Relaxed structures from a DFT study of an O vacancy in amorphous InGaZnO4 (cooled at 3 K/ps)

They can include metastable forms and reference structures, such as a clean host or a free molecule. Learned potentials proposed many of the starting structures, and made any amorphous part.

A periodic cell (Ga24In24O95Zn24, charge +2), relaxed in r2SCAN:
167
Lattice="12.8984 0 0 0 12.8984 0 0 0 12.8984" pbc="T T T"
O 9.753 11.944 0.122
Zn 3.422 6.613 0.214
O 1.478 3.074 0.296
Ga 7.908 12.171 0.311
O 11.35 1.436 0.423
O 4.757 2.198 0.408
O 7.735 4.271 0.364
Zn 7.983 6.345 0.435
O 12.763 6.982 0.451
O 11.73 4.116 0.617
O 5.873 12.195 0.594
Ga 10.975 7.618 0.808
O 7.896 1.002 1.061
O 9.755 6.338 1.052
Zn 5.854 4.767 1.254
O 4.879 9.454 1.263
Ga 0.951 12.22 1.331
O 7.67 10.564 1.36
O 3.879 5.062 1.51
O 6.423 6.705 1.513
Zn 10.6 0.024 1.63
In 12.804 2.423 1.569
In 3.216 3.053 1.598
O 12.122 11.632 1.623
O 2.606 7.605 1.698
In 8.407 2.841 1.836
In 5.855 1.066 1.861
O 2.413 11.339 1.954
Zn 10.805 5.024 2.125
Zn 3.101 9.499 2.083
Ga 5.95 10.638 2.112
O 10.78 8.868 2.177
Zn 9.032 9.756 2.323
O 0.935 0.844 2.426
In 0.653 7.423 2.425
O 6.478 3.153 2.615
O 3.981 1.503 2.874
Zn 3.487 6.339 2.981
O 11.758 6.507 3.075
O 5.326 12.079 3.122
Zn 3.375 12.513 3.091
O 10.207 1.226 3.155
O 9.549 3.921 3.158
O 0.584 9.294 3.223
O 12.236 3.57 3.268
In 11.753 10.459 3.298
O 2.087 3.35 3.426
In 6.702 7.543 3.372
O 8.743 8.325 3.736
O 9.756 11.181 3.669
O 6.23 9.549 3.761
O 7.156 0.95 3.881
O 1.625 6.139 3.922
Ga 10.505 7.586 3.942
Ga 0.78 4.434 4.036
O 3.281 9.566 4.119
Zn 8.911 0.075 4.184
Ga 11.004 2.51 4.233
O 4.736 6.922 4.247
Zn 0.728 0.333 4.259
Ga 6.361 2.605 4.489
O 7.126 5.847 4.516
O 4.875 3.769 4.739
In 3.379 2.253 4.786
Ga 6.07 12.524 4.808
O 2.577 0.143 4.939
O 12.787 11.513 4.898
In 8.778 4.785 4.996
Ga 4.864 9.654 5.015
In 1.46 9.875 5.001
Ga 5.42 5.473 5.138
O 11.062 9.04 5.09
O 12.373 1.479 5.274
In 8.977 9.932 5.298
O 10.172 6.351 5.353
O 7.621 11.623 5.424
O 5.278 1.241 5.624
O 10.41 3.482 5.704
O 4.875 11.401 5.735
O 7.512 3.247 5.803
O 0.284 4.872 5.806
Ga 1.379 6.453 5.801
O 9.566 0.61 6.067
O 0.679 8.127 6.081
In 11.447 12.559 6.222
Zn 11.323 5.108 6.41
Ga 3.327 12.121 6.4
Zn 0.552 2.633 6.49
O 2.41 2.919 6.479
O 5.17 8.844 6.636
Zn 9.132 2.348 6.697
O 8.068 8.664 6.664
Ga 11.934 8.787 6.738
O 2.224 10.677 6.794
O 2.796 6.186 6.852
O 5.357 5.521 6.978
Zn 9.12 7.14 6.958
O 10.136 10.95 7.001
In 8.259 12.23 7.32
O 8.574 5.373 7.371
Ga 5.276 1.291 7.534
In 4.346 7.284 7.746
O 3.778 0.243 7.842
In 6.806 4.198 7.781
In 3.392 4.267 7.767
O 10.837 7.778 7.776
Ga 6.665 9.108 7.755
O 6.902 0.729 8.135
O 12.477 2.561 8.124
O 5.074 3.017 8.112
O 12.68 9.782 8.147
O 12.167 12.574 8.144
O 8.587 2.913 8.414
O 11.404 5.141 8.399
Ga 1.623 9.936 8.381
O 7.147 10.713 8.484
O 1.544 4.703 8.829
O 5.991 7.879 8.956
O 2.676 8.404 8.972
In 11.036 11.012 9.027
Ga 12.784 4.064 9.097
Ga 12.56 1.079 9.228
In 9.301 4.727 9.321
Ga 11.401 6.863 9.256
O 9.158 12.512 9.294
O 4.003 5.744 9.427
Zn 2.945 12.885 9.562
In 1.984 6.513 9.739
In 8.124 1.425 9.823
O 2.292 10.987 9.762
O 7.204 4.953 9.877
O 1.317 0.946 9.974
Ga 8.079 11.101 10.01
O 9.895 6.531 10.232
O 0.034 7.172 10.178
O 9.451 9.928 10.326
O 11.316 1.323 10.552
In 5.929 6.566 10.578
O 3.33 2.736 10.891
O 12.389 4.062 10.876
In 3.367 9.314 10.901
O 11.945 11.243 10.945
O 4.351 0.128 10.972
O 6.552 2.201 10.995
O 9.056 3.261 10.995
Zn 9.125 8.093 11.046
Zn 3.764 4.548 11.124
O 5.218 10.09 11.293
Zn 1.013 11.232 11.281
O 7.322 12.08 11.35
Ga 4.802 1.847 11.503
Ga 7.154 3.89 11.513
Zn 1.744 1.791 11.64
O 2.217 5.735 11.746
O 4.368 7.586 11.733
Ga 5.456 11.806 11.738
Zn 0.026 8.334 11.773
Zn 11.838 0.069 11.946
In 10.89 2.928 11.86
O 5.518 4.892 11.937
O 7.404 7.622 11.862
O 1.546 9.445 11.928
O 10.916 8.597 12.144
Zn 10.511 10.473 12.108
In 0.425 5.02 12.477
O 0.971 12.82 12.475
Zn 5.837 8.613 12.73

A periodic cell (Ga24In24O95Zn24, charge +2), relaxed in HSE06:
167
Lattice="12.8984 0 0 0 12.8984 0 0 0 12.8984" pbc="T T T"
O 9.751 11.946 0.144
Zn 3.373 6.638 0.199
O 1.481 3.071 0.314
O 7.695 4.298 0.333
Ga 7.91 12.178 0.331
O 11.347 1.455 0.425
O 4.758 2.2 0.416
Zn 7.979 6.378 0.425
O 12.761 6.981 0.458
O 11.744 4.115 0.609
O 5.873 12.212 0.605
Ga 10.976 7.633 0.821
O 9.756 6.351 1.017
O 7.898 1.013 1.085
Zn 5.816 4.822 1.184
O 4.877 9.476 1.26
O 7.668 10.586 1.39
Ga 0.943 12.222 1.353
O 3.856 5.066 1.488
O 6.436 6.718 1.525
Zn 10.614 0.037 1.636
In 12.801 2.425 1.565
In 3.22 3.056 1.6
O 12.124 11.626 1.647
O 2.583 7.612 1.705
In 8.342 2.89 1.782
In 5.851 1.067 1.868
O 2.396 11.343 1.987
Zn 10.792 5.03 2.095
Zn 3.108 9.504 2.096
Ga 5.951 10.64 2.123
O 10.766 8.877 2.186
O 0.909 0.849 2.436
In 0.637 7.428 2.433
Zn 9.02 9.772 2.365
O 6.456 3.125 2.621
O 3.975 1.506 2.867
Zn 3.47 6.336 2.973
O 9.518 3.921 3.08
O 11.734 6.521 3.05
O 5.334 12.083 3.129
Zn 3.385 12.516 3.102
O 10.296 1.16 3.227
O 12.25 3.544 3.279
O 0.559 9.281 3.251
In 11.744 10.456 3.31
O 2.111 3.367 3.433
In 6.701 7.536 3.384
O 9.758 11.159 3.715
O 8.734 8.328 3.757
O 6.208 9.532 3.757
O 7.172 0.932 3.907
O 1.603 6.137 3.914
Ga 10.492 7.588 3.945
Ga 0.785 4.424 4.04
O 3.272 9.554 4.137
Zn 8.931 0.075 4.212
O 4.745 6.89 4.226
Zn 0.729 0.314 4.268
Ga 11.076 2.45 4.269
Ga 6.371 2.586 4.491
O 7.141 5.853 4.528
O 4.895 3.756 4.747
In 3.394 2.259 4.776
Ga 6.083 12.515 4.817
O 2.581 0.156 4.945
In 8.79 4.756 4.916
O 12.775 11.503 4.912
Ga 4.859 9.655 5.02
In 1.456 9.87 5.004
Ga 5.436 5.46 5.127
O 11.056 9.023 5.108
O 12.411 1.46 5.326
O 10.155 6.319 5.324
In 8.99 9.928 5.333
O 7.621 11.607 5.457
O 5.28 1.236 5.619
O 10.407 3.47 5.663
O 4.868 11.4 5.727
O 7.525 3.262 5.781
O 0.282 4.878 5.799
Ga 1.38 6.448 5.793
O 9.578 0.601 6.106
O 0.692 8.125 6.079
In 11.449 12.545 6.244
Zn 11.308 5.09 6.406
Ga 3.329 12.125 6.397
Zn 0.601 2.614 6.526
O 2.447 2.933 6.47
O 5.174 8.845 6.637
Zn 9.128 2.36 6.685
O 8.081 8.666 6.689
Ga 11.948 8.766 6.737
O 2.804 6.193 6.836
O 2.215 10.687 6.787
Zn 9.119 7.12 6.929
O 5.361 5.529 6.965
O 10.135 10.955 7.032
In 8.257 12.23 7.336
O 8.582 5.365 7.386
Ga 5.271 1.306 7.522
In 3.407 4.287 7.749
In 4.348 7.284 7.732
O 10.865 7.726 7.743
O 3.783 0.249 7.834
In 6.816 4.217 7.756
Ga 6.666 9.109 7.76
O 6.891 0.73 8.121
O 5.088 3.037 8.086
O 12.679 9.777 8.14
O 12.526 2.549 8.15
O 12.156 12.573 8.159
O 8.573 2.924 8.407
O 11.398 5.109 8.405
Ga 1.622 9.936 8.37
O 7.159 10.706 8.499
O 1.546 4.713 8.809
O 5.974 7.878 8.95
O 2.666 8.4 8.963
In 11.045 11.005 9.031
Ga 12.795 4.064 9.105
Ga 12.584 1.065 9.243
Ga 11.402 6.836 9.24
In 9.287 4.736 9.32
O 9.126 12.545 9.31
O 3.989 5.753 9.408
Zn 2.97 12.87 9.563
In 1.976 6.513 9.72
In 8.097 1.449 9.79
O 2.291 10.978 9.752
O 7.194 4.966 9.867
O 1.332 0.913 9.993
Ga 8.087 11.113 10.018
O 9.894 6.536 10.211
O 0.032 7.163 10.154
O 9.466 9.946 10.316
O 11.352 1.334 10.565
In 5.921 6.579 10.57
O 3.34 2.733 10.907
O 12.404 4.065 10.882
In 3.348 9.31 10.881
O 11.943 11.254 10.939
O 4.372 0.134 10.979
O 6.559 2.208 10.995
O 9.072 3.285 10.987
Zn 9.136 8.099 11.038
Zn 3.747 4.555 11.099
O 5.171 10.103 11.301
Zn 1.011 11.228 11.279
O 7.319 12.029 11.386
Ga 4.811 1.849 11.515
Ga 7.144 3.907 11.483
Zn 1.758 1.783 11.65
O 2.194 5.739 11.728
O 4.351 7.59 11.718
In 10.9 2.932 11.847
O 7.393 7.637 11.841
Zn 0.013 8.313 11.761
Ga 5.455 11.803 11.759
O 5.503 4.905 11.904
O 1.536 9.43 11.896
Zn 11.852 0.078 11.956
Zn 10.514 10.487 12.103
O 10.911 8.606 12.156
In 0.422 5.02 12.479
O 0.968 12.803 12.496
Zn 5.808 8.64 12.702

A periodic cell (Ga24In24O95Zn24, charge +2), relaxed in r2SCAN:
167
Lattice="12.8984 0 0 0 12.8984 0 0 0 12.8984" pbc="T T T"
O 9.732 11.929 0.126
Zn 5.795 8.153 0.156
Ga 7.892 12.177 0.287
O 11.433 1.383 0.373
O 4.693 2.173 0.447
O 1.459 3.237 0.354
O 7.823 4.22 0.426
Zn 8.004 6.253 0.39
O 11.637 4.133 0.547
O 12.723 7.051 0.511
O 5.852 12.194 0.537
Ga 10.926 7.683 0.846
O 7.883 0.981 1.073
O 9.722 6.397 1.131
O 4.806 9.463 1.174
O 7.65 10.571 1.342
Zn 5.922 4.703 1.366
O 3.907 4.864 1.43
Ga 0.94 12.169 1.39
In 12.797 2.434 1.529
O 6.43 6.737 1.51
Zn 10.584 0.04 1.587
In 3.145 2.915 1.708
O 2.53 7.68 1.738
In 5.854 1.058 1.849
O 12.097 11.71 1.791
In 8.471 2.771 1.907
Ga 5.91 10.64 2.015
Zn 10.771 5.042 2.117
O 2.381 11.32 2.106
O 10.735 8.907 2.222
Zn 3.135 9.521 2.217
O 1.026 0.891 2.356
Zn 8.98 9.791 2.372
In 0.592 7.435 2.52
O 6.524 3.139 2.637
Zn 3.513 6.269 2.737
O 4.038 1.483 2.975
O 10.131 1.3 3.086
O 11.708 6.509 3.119
O 5.336 12.06 3.091
O 12.226 3.588 3.208
O 9.566 3.939 3.214
Zn 3.388 12.528 3.153
O 0.533 9.316 3.269
In 6.695 7.535 3.414
In 11.702 10.472 3.379
O 2.069 3.276 3.539
O 6.163 9.536 3.689
O 9.71 11.191 3.725
O 8.707 8.35 3.791
O 7.144 0.934 3.895
O 1.617 6.093 3.863
Ga 0.763 4.414 4.029
Ga 10.456 7.588 3.973
O 4.702 6.824 4.101
Zn 8.903 0.082 4.185
Zn 0.719 0.376 4.203
Ga 10.959 2.571 4.199
O 3.249 9.481 4.192
Ga 6.362 2.582 4.512
O 7.102 5.806 4.486
O 4.882 3.732 4.751
Ga 6.056 12.508 4.804
In 3.389 2.243 4.898
O 12.789 11.56 4.915
O 2.54 0.169 4.977
In 8.758 4.786 5.045
Ga 4.861 9.669 5.002
In 1.431 9.898 5.024
Ga 5.374 5.455 5.115
O 11.046 9.034 5.127
O 12.353 1.516 5.22
O 10.15 6.353 5.387
In 8.973 9.943 5.366
O 7.582 11.606 5.458
O 5.285 1.212 5.678
O 10.417 3.487 5.733
O 4.817 11.408 5.704
O 7.52 3.217 5.824
O 0.269 4.865 5.799
Ga 1.417 6.423 5.758
O 9.568 0.624 6.052
O 0.691 8.088 6.069
In 11.464 12.602 6.233
Zn 11.318 5.112 6.447
Ga 3.293 12.138 6.427
Zn 0.548 2.655 6.453
O 2.413 2.897 6.59
O 5.219 8.814 6.577
Zn 9.153 2.353 6.738
O 2.901 6.104 6.679
O 8.09 8.657 6.733
Ga 11.95 8.726 6.745
O 2.189 10.698 6.802
O 5.444 5.537 6.952
Zn 9.108 7.115 6.994
O 10.139 10.99 7.007
In 8.25 12.267 7.325
O 8.586 5.335 7.385
Ga 5.245 1.262 7.589
In 4.343 7.271 7.669
In 6.799 4.155 7.789
O 10.866 7.698 7.775
Ga 6.65 9.123 7.769
O 3.741 0.219 7.894
In 3.399 4.287 7.856
O 12.494 2.57 8.112
O 5.056 3.003 8.137
O 12.642 9.757 8.143
O 12.238 12.574 8.145
O 6.863 0.702 8.202
Ga 1.569 9.943 8.365
O 7.135 10.744 8.437
O 8.556 2.861 8.456
O 11.382 5.078 8.478
O 1.532 4.813 8.786
O 2.652 8.418 8.863
O 5.878 8 9.008
In 10.997 11.057 9.018
Ga 12.831 4.067 9.089
Ga 12.604 1.094 9.217
In 9.273 4.698 9.338
O 4.019 5.886 9.329
Ga 11.383 6.824 9.285
O 9.159 12.479 9.284
Zn 2.871 0.024 9.637
In 2.059 6.53 9.829
O 2.26 10.991 9.757
In 8.054 1.376 9.895
O 7.186 4.942 9.881
O 1.346 1.139 10.039
Ga 7.972 11.116 10.015
O 0.011 7.021 10.247
O 9.868 6.518 10.252
O 9.316 9.922 10.384
O 11.337 1.219 10.537
In 5.842 6.526 10.527
In 3.676 9.404 10.527
O 4.313 0.363 10.932
O 12.73 3.787 10.924
O 5.357 10.404 10.912
O 11.964 11.092 10.901
O 6.523 2.281 11.048
O 9.099 3.262 11.011
Zn 9.028 8.076 11.035
O 3.403 3.252 11.057
Zn 1.653 2.512 11.32
Zn 1.054 10.931 11.342
O 7.353 12.31 11.29
Ga 4.726 2.073 11.503
Ga 7.195 3.927 11.562
Ga 5.445 12.021 11.644
O 4.362 7.729 11.671
Zn 12.815 8.318 11.714
O 1.715 9.084 11.745
In 10.941 2.847 11.814
Zn 12.024 0 11.888
O 2.143 5.941 11.888
O 7.366 7.503 11.865
Zn 10.439 10.484 12.05
O 5.66 5.007 12.068
O 10.883 8.602 12.147
Zn 3.742 4.795 12.225
In 0.346 5.121 12.525
O 0.936 12.44 12.494
Zn 2.732 7.656 12.764

A periodic cell (Ga24In24O95Zn24, charge +2), relaxed in HSE06:
167
Lattice="12.8984 0 0 0 12.8984 0 0 0 12.8984" pbc="T T T"
Zn 5.783 8.155 0.15
O 9.727 11.92 0.145
Ga 7.889 12.173 0.3
O 11.425 1.406 0.38
O 1.466 3.23 0.367
O 7.812 4.219 0.413
Zn 8 6.263 0.386
O 4.71 2.173 0.457
O 11.658 4.13 0.542
O 12.728 7.037 0.514
O 5.843 12.196 0.553
Ga 10.934 7.687 0.859
O 7.878 0.977 1.093
O 9.728 6.4 1.098
O 4.808 9.466 1.189
Zn 5.922 4.707 1.348
O 3.91 4.864 1.417
O 7.644 10.582 1.363
Ga 0.928 12.169 1.41
In 12.803 2.433 1.527
O 6.439 6.748 1.513
Zn 10.591 0.047 1.591
In 3.159 2.924 1.702
O 2.512 7.684 1.741
O 12.093 11.709 1.823
In 5.851 1.051 1.856
In 8.448 2.778 1.89
Ga 5.908 10.642 2.027
Zn 10.765 5.047 2.094
O 2.365 11.321 2.127
O 10.728 8.916 2.225
Zn 3.136 9.523 2.228
O 0.999 0.889 2.369
Zn 8.976 9.808 2.396
In 0.584 7.442 2.526
O 6.524 3.13 2.637
Zn 3.502 6.271 2.728
O 4.032 1.484 2.962
O 10.145 1.283 3.114
O 11.688 6.532 3.089
O 5.336 12.06 3.103
O 12.239 3.573 3.211
O 9.561 3.93 3.173
Zn 3.388 12.528 3.161
O 0.515 9.306 3.294
In 6.691 7.536 3.413
In 11.696 10.468 3.393
O 2.086 3.292 3.527
O 6.146 9.524 3.697
O 8.699 8.357 3.797
O 9.713 11.183 3.759
O 7.141 0.927 3.906
O 1.598 6.096 3.859
Ga 0.769 4.407 4.03
Ga 10.444 7.597 3.971
O 4.711 6.801 4.083
Zn 8.908 0.088 4.206
Zn 0.71 0.364 4.217
Ga 10.981 2.552 4.2
O 3.245 9.484 4.208
Ga 6.365 2.573 4.51
O 7.114 5.819 4.486
O 4.892 3.724 4.74
Ga 6.057 12.506 4.812
In 3.394 2.249 4.878
O 12.772 11.551 4.933
O 2.54 0.18 4.982
In 8.763 4.774 4.996
Ga 4.856 9.673 5.014
In 1.431 9.897 5.028
Ga 5.39 5.443 5.097
O 11.036 9.028 5.137
O 12.357 1.509 5.241
O 10.137 6.334 5.358
In 8.977 9.947 5.382
O 7.578 11.603 5.478
O 5.28 1.213 5.672
O 10.409 3.486 5.704
O 4.809 11.412 5.705
O 7.523 3.235 5.804
O 0.269 4.875 5.79
Ga 1.418 6.426 5.752
O 9.567 0.619 6.08
O 0.698 8.094 6.06
In 11.456 12.6 6.246
Zn 11.309 5.105 6.439
Ga 3.29 12.145 6.428
Zn 0.569 2.642 6.467
O 2.431 2.921 6.561
O 5.218 8.823 6.592
Zn 9.145 2.367 6.725
O 2.887 6.13 6.701
O 8.103 8.665 6.74
Ga 11.96 8.719 6.738
O 2.18 10.708 6.8
O 5.432 5.533 6.932
Zn 9.111 7.109 6.969
O 10.131 11 7.03
In 8.243 12.264 7.336
O 8.589 5.333 7.385
Ga 5.238 1.278 7.577
In 4.36 7.269 7.669
O 10.9 7.648 7.734
In 6.803 4.178 7.773
In 3.409 4.302 7.831
Ga 6.662 9.122 7.772
O 3.74 0.231 7.889
O 12.531 2.563 8.126
O 5.066 3.022 8.11
O 12.639 9.758 8.132
O 6.852 0.704 8.185
O 12.217 12.583 8.151
O 8.542 2.876 8.447
Ga 1.567 9.94 8.359
O 11.387 5.054 8.482
O 7.149 10.736 8.456
O 1.55 4.795 8.792
O 2.646 8.421 8.878
O 5.923 7.954 8.979
In 11.004 11.058 9.015
Ga 12.843 4.064 9.096
Ga 12.619 1.089 9.227
In 9.264 4.709 9.332
O 4.022 5.895 9.317
Ga 11.393 6.804 9.263
O 9.135 12.514 9.295
Zn 2.892 0.013 9.644
In 2.063 6.518 9.809
O 2.234 10.988 9.757
In 8.032 1.399 9.855
O 7.185 4.946 9.873
O 1.356 1.121 10.049
Ga 7.996 11.128 10.02
O 9.873 6.53 10.218
O 0.023 7.03 10.207
O 9.339 9.934 10.368
O 11.363 1.239 10.548
In 5.848 6.536 10.524
In 3.611 9.399 10.563
O 4.331 0.356 10.948
O 12.743 3.795 10.93
O 5.279 10.393 10.927
O 11.951 11.111 10.892
O 6.542 2.279 11.049
O 9.125 3.295 10.999
Zn 9.041 8.079 11.026
O 3.423 3.231 11.077
Zn 1.67 2.506 11.316
Zn 1.031 10.943 11.34
O 7.338 12.253 11.32
Ga 4.747 2.057 11.519
Ga 7.2 3.935 11.546
O 4.349 7.72 11.671
Zn 12.809 8.281 11.706
Ga 5.437 11.993 11.665
In 10.951 2.859 11.808
O 1.696 9.092 11.76
Zn 12.018 0.013 11.901
O 2.134 5.936 11.87
O 7.37 7.512 11.852
O 5.668 5.017 12.048
Zn 10.444 10.488 12.044
Zn 3.751 4.797 12.204
O 10.888 8.604 12.161
In 0.364 5.105 12.537
O 0.917 12.431 12.518
Zn 2.711 7.643 12.763

A periodic cell (Ga24In24O95Zn24), relaxed in r2SCAN:
167
Lattice="12.8984 0 0 0 12.8984 0 0 0 12.8984" pbc="T T T"
O 9.597 11.928 0.091
Zn 3.372 6.602 0.226
O 1.476 2.913 0.257
Zn 5.874 8.129 0.287
Ga 7.743 12.082 0.283
O 11.353 1.364 0.351
O 4.704 2.245 0.411
O 7.749 4.197 0.395
Zn 8.063 6.208 0.427
O 12.681 7.116 0.372
O 11.573 4.039 0.604
O 5.72 12.147 0.574
Ga 10.944 7.677 0.817
O 7.774 0.945 1.014
O 9.772 6.364 1.137
O 4.849 9.485 1.18
Zn 5.881 4.657 1.27
Ga 0.904 12.21 1.304
In 12.755 2.416 1.54
O 3.981 5.061 1.547
O 7.612 10.583 1.465
Zn 10.549 12.885 1.534
O 6.509 6.728 1.553
O 12.073 11.591 1.583
In 3.125 3.113 1.651
O 2.68 7.65 1.694
In 5.772 1.059 1.831
O 1.013 5.159 1.848
In 8.441 2.709 1.894
O 2.37 11.346 1.964
Zn 3.057 9.517 2.075
Ga 5.878 10.637 2.128
Zn 10.834 5.008 2.166
O 10.727 8.896 2.202
In 0.706 7.256 2.349
O 0.858 0.81 2.416
Zn 9.01 9.793 2.376
O 6.495 3.113 2.624
O 3.96 1.51 2.886
Zn 3.495 6.349 2.997
O 10.111 1.257 3.068
O 11.741 6.51 3.124
O 5.281 12.081 3.138
Zn 3.325 12.537 3.098
O 9.502 3.934 3.166
O 0.564 9.168 3.218
O 12.197 3.492 3.26
In 11.79 10.424 3.278
O 2.082 3.268 3.525
In 6.749 7.54 3.463
Ga 0.816 4.583 3.651
O 9.793 11.187 3.718
O 8.747 8.342 3.799
O 6.178 9.534 3.751
O 7.154 0.928 3.898
Ga 10.516 7.586 3.969
O 1.779 6.237 4.058
O 3.269 9.593 4.109
Zn 8.899 0.049 4.173
Ga 10.993 2.481 4.22
Zn 0.722 0.338 4.263
O 4.778 6.938 4.258
Ga 6.353 2.593 4.492
O 7.131 5.824 4.556
In 3.368 2.263 4.843
O 4.886 3.776 4.763
Ga 6.056 12.509 4.811
O 12.797 11.48 4.886
O 2.562 0.14 4.958
In 8.794 4.772 5.005
Ga 4.835 9.635 5.026
In 1.436 9.758 4.999
O 11.076 9.034 5.132
Ga 5.409 5.483 5.176
O 12.339 1.452 5.272
In 9.015 9.942 5.346
O 10.174 6.348 5.391
O 7.607 11.601 5.437
O 5.269 1.236 5.621
O 10.41 3.463 5.702
O 0.28 4.815 5.668
O 7.507 3.237 5.808
Ga 1.398 6.352 5.85
O 4.87 11.383 5.751
O 9.556 0.594 6.051
O 0.689 8.048 6.157
In 11.447 12.54 6.199
Zn 0.528 2.815 6.367
Zn 11.376 5.084 6.378
Ga 3.299 12.081 6.399
O 2.428 2.884 6.577
O 5.154 8.812 6.639
Zn 9.122 2.333 6.672
O 8.059 8.651 6.66
Ga 11.962 8.733 6.764
O 2.232 10.605 6.773
O 2.799 6.16 6.949
O 5.378 5.563 7.014
Zn 9.13 7.138 6.967
O 10.094 10.981 7.035
In 8.235 12.243 7.334
O 8.561 5.382 7.383
Ga 5.247 1.292 7.527
Ga 6.653 9.101 7.733
O 3.777 0.213 7.834
In 6.803 4.204 7.774
In 4.324 7.299 7.825
O 10.803 7.815 7.817
In 3.37 4.255 7.858
O 6.896 0.771 8.105
O 12.534 2.641 8.088
O 5.08 3.021 8.112
O 12.689 9.798 8.124
O 12.11 12.597 8.138
O 8.611 2.931 8.387
O 11.426 5.153 8.397
Ga 1.647 9.903 8.402
O 7.104 10.719 8.451
O 1.557 4.764 8.908
O 5.995 7.942 9.011
In 11.046 10.974 9.018
Ga 12.58 1.133 9.145
O 2.742 8.44 9.053
Ga 12.808 4.093 9.163
In 9.302 4.742 9.312
Ga 11.405 6.864 9.263
O 9.046 12.526 9.385
O 4.037 5.773 9.501
Zn 2.935 12.893 9.567
O 2.199 11.059 9.711
In 8.124 1.484 9.792
In 2.001 6.577 9.837
O 1.316 1.006 9.936
O 7.197 4.936 9.878
Ga 8.026 11.046 10.002
O 0.042 7.295 10.104
O 9.907 6.518 10.248
O 9.446 9.906 10.236
O 11.333 1.372 10.477
In 5.943 6.572 10.6
O 3.399 2.737 10.821
O 11.916 11.241 10.936
O 4.359 0.098 10.961
O 6.569 2.165 11.028
O 9.051 3.269 10.974
O 12.445 4.126 10.95
Zn 9.132 8.089 11.074
In 3.537 9.511 11.094
Zn 3.777 4.541 11.176
Zn 1.006 11.166 11.266
O 7.067 11.57 11.435
Ga 4.807 1.793 11.526
Ga 7.157 3.871 11.524
Zn 1.763 1.848 11.571
Zn 11.944 0.116 11.836
In 10.905 2.943 11.826
O 2.221 5.718 11.788
O 4.467 7.646 11.821
Zn 12.896 8.368 11.753
Ga 5.147 11.522 11.787
O 7.45 7.515 11.907
O 1.581 9.407 11.897
O 5.551 4.893 11.966
O 10.812 8.65 12.147
Zn 10.445 10.525 12.077
O 0.979 12.748 12.439
In 0.444 5.019 12.728
